Relaxed structures: LaPtSb

In LaPtSb, one Sb atom in 8 was replaced by Cd or Bi. All runs used one cell of 24 atoms, in which the atoms and the lattice relaxed.

Cd substituting for Sb in LaPtSb (P63/mmc), 1 in 8, relaxed in PBEsol (VASP) (doubtful: the cell's symmetry or starting geometry may have kept it from a lower structure):
{"group": "P-6m2", "cell": {"a": 9.151, "c": 8.104}, "sites": [["Cd", "1b", 0, 0, 0.5], ["La", "2i", "2/3", "1/3", 0.249], ["La", "6n", 0.1668, 0.3336, 0.2524], ["Pt", "1a", 0, 0, 0], ["Pt", "1d", "1/3", "2/3", 0.5], ["Pt", "3j", 0.5002, 0.0004, 0], ["Pt", "3k", 0.3369, 0.1684, 0.5], ["Sb", "1c", "1/3", "2/3", 0], ["Sb", "3j", 0.3326, 0.1663, 0], ["Sb", "3k", 0.0013, 0.5006, 0.5]]}

Cd substituting for Sb in LaPtSb (P63/mmc), 1 in 8, relaxed in r2SCAN (VASP) (doubtful: the cell's symmetry or starting geometry may have kept it from a lower structure):
{"group": "P-6m2", "cell": {"a": 9.203, "c": 8.316}, "sites": [["Cd", "1e", "2/3", "1/3", 0], ["La", "2h", "1/3", "2/3", 0.2523], ["La", "6n", 0.3321, 0.166, 0.2475], ["Pt", "1a", 0, 0, 0], ["Pt", "1f", "2/3", "1/3", 0.5], ["Pt", "3j", 0.0031, 0.5016, 0], ["Pt", "3k", 0.1671, 0.3342, 0.5], ["Sb", "1b", 0, 0, 0.5], ["Sb", "3j", 0.1663, 0.3326, 0], ["Sb", "3k", 0.5007, 0.0014, 0.5]]}

Cd substituting for Sb in LaPtSb (P63/mmc), 1 in 8, relaxed in mBEEF (VASP) (doubtful: the cell's symmetry or starting geometry may have kept it from a lower structure):
{"group": "P-6m2", "cell": {"a": 9.089, "c": 8.363}, "sites": [["Cd", "1e", "2/3", "1/3", 0], ["La", "2h", "1/3", "2/3", 0.2522], ["La", "6n", 0.3306, 0.1653, 0.2484], ["Pt", "1a", 0, 0, 0], ["Pt", "1f", "2/3", "1/3", 0.5], ["Pt", "3j", 0.0058, 0.5029, 0], ["Pt", "3k", 0.167, 0.3339, 0.5], ["Sb", "1b", 0, 0, 0.5], ["Sb", "3j", 0.1661, 0.3322, 0], ["Sb", "3k", 0.5007, 0.0014, 0.5]]}

Bi substituting for Sb in LaPtSb (P63/mmc), 1 in 8, relaxed in PBEsol (VASP) (doubtful: the cell's symmetry or starting geometry may have kept it from a lower structure):
{"group": "P-6m2", "cell": {"a": 9.143, "c": 8.201}, "sites": [["Bi", "1b", 0, 0, 0.5], ["La", "2i", "2/3", "1/3", 0.2521], ["La", "6n", 0.1676, 0.3352, 0.2483], ["Pt", "1a", 0, 0, 0], ["Pt", "1d", "1/3", "2/3", 0.5], ["Pt", "3j", 0.0003, 0.5002, 0], ["Pt", "3k", 0.3436, 0.1718, 0.5], ["Sb", "1c", "1/3", "2/3", 0], ["Sb", "3j", 0.3334, 0.1667, 0], ["Sb", "3k", 0.003, 0.5015, 0.5]]}

Bi substituting for Sb in LaPtSb (P63/mmc), 1 in 8, relaxed in r2SCAN (VASP) (doubtful: the cell's symmetry or starting geometry may have kept it from a lower structure):
{"group": "P-6m2", "cell": {"a": 9.193, "c": 8.421}, "sites": [["Bi", "1d", "1/3", "2/3", 0.5], ["La", "2g", 0, 0, 0.2525], ["La", "6n", 0.501, 0.0019, 0.2481], ["Pt", "1c", "1/3", "2/3", 0], ["Pt", "1f", "2/3", "1/3", 0.5], ["Pt", "3j", 0.3339, 0.167, 0], ["Pt", "3k", 0.1611, 0.3222, 0.5], ["Sb", "1e", "2/3", "1/3", 0], ["Sb", "3j", 0.1665, 0.3331, 0], ["Sb", "3k", 0.3364, 0.1682, 0.5]]}

Bi substituting for Sb in LaPtSb (P63/mmc), 1 in 8, relaxed in mBEEF (VASP) (doubtful: the cell's symmetry or starting geometry may have kept it from a lower structure):
{"group": "P-6m2", "cell": {"a": 9.085, "c": 8.437}, "sites": [["Bi", "1c", "1/3", "2/3", 0], ["La", "2g", 0, 0, 0.2474], ["La", "6n", 0.5012, 0.0024, 0.2519], ["Pt", "1d", "1/3", "2/3", 0.5], ["Pt", "1e", "2/3", "1/3", 0], ["Pt", "3j", 0.1616, 0.3231, 0], ["Pt", "3k", 0.3338, 0.1669, 0.5], ["Sb", "1f", "2/3", "1/3", 0.5], ["Sb", "3j", 0.3361, 0.168, 0], ["Sb", "3k", 0.1666, 0.3331, 0.5]]}
